Relaxed surfaces of B3SiLiNa (R-3m)

Miller indices refer to the conventional cell with roughly a = 4.9 Å, c = 23.4 Å. A slab's termination, or an adsorbate's site, needn't be the most stable one. Unless it was free, the lattice is the bulk crystal's, which may come from another functional.

A (0001) slab (12 B, 4 Li, 4 Na and 4 Si atoms), relaxed in r2SCAN+rVV10:
24
Lattice="4.8466 0 0 -2.4233 4.1973 0 0 0 29.3803" pbc="T T F"
Na 0 0 7.408
Si 2.423 1.399 8.856
Li 0 2.798 9.758
B 0.868 0.501 9.89
B 3.978 0.501 9.89
B 2.423 3.195 9.89
B 0 1.002 11.347
B -1.556 3.696 11.347
B 1.556 3.696 11.347
Li 2.423 1.399 11.473
Si 0 2.798 12.378
Na 0 0 13.842
Na 0 2.798 15.538
Si 0 0 17.003
Li 2.423 1.399 17.907
B 0 1.796 18.034
B -0.868 3.299 18.034
B 0.868 3.299 18.034
B -0.868 2.297 19.491
B 0.868 2.297 19.491
B 0 3.801 19.491
Li 0 0 19.622
Si 2.423 1.399 20.525
Na 0 2.798 21.972
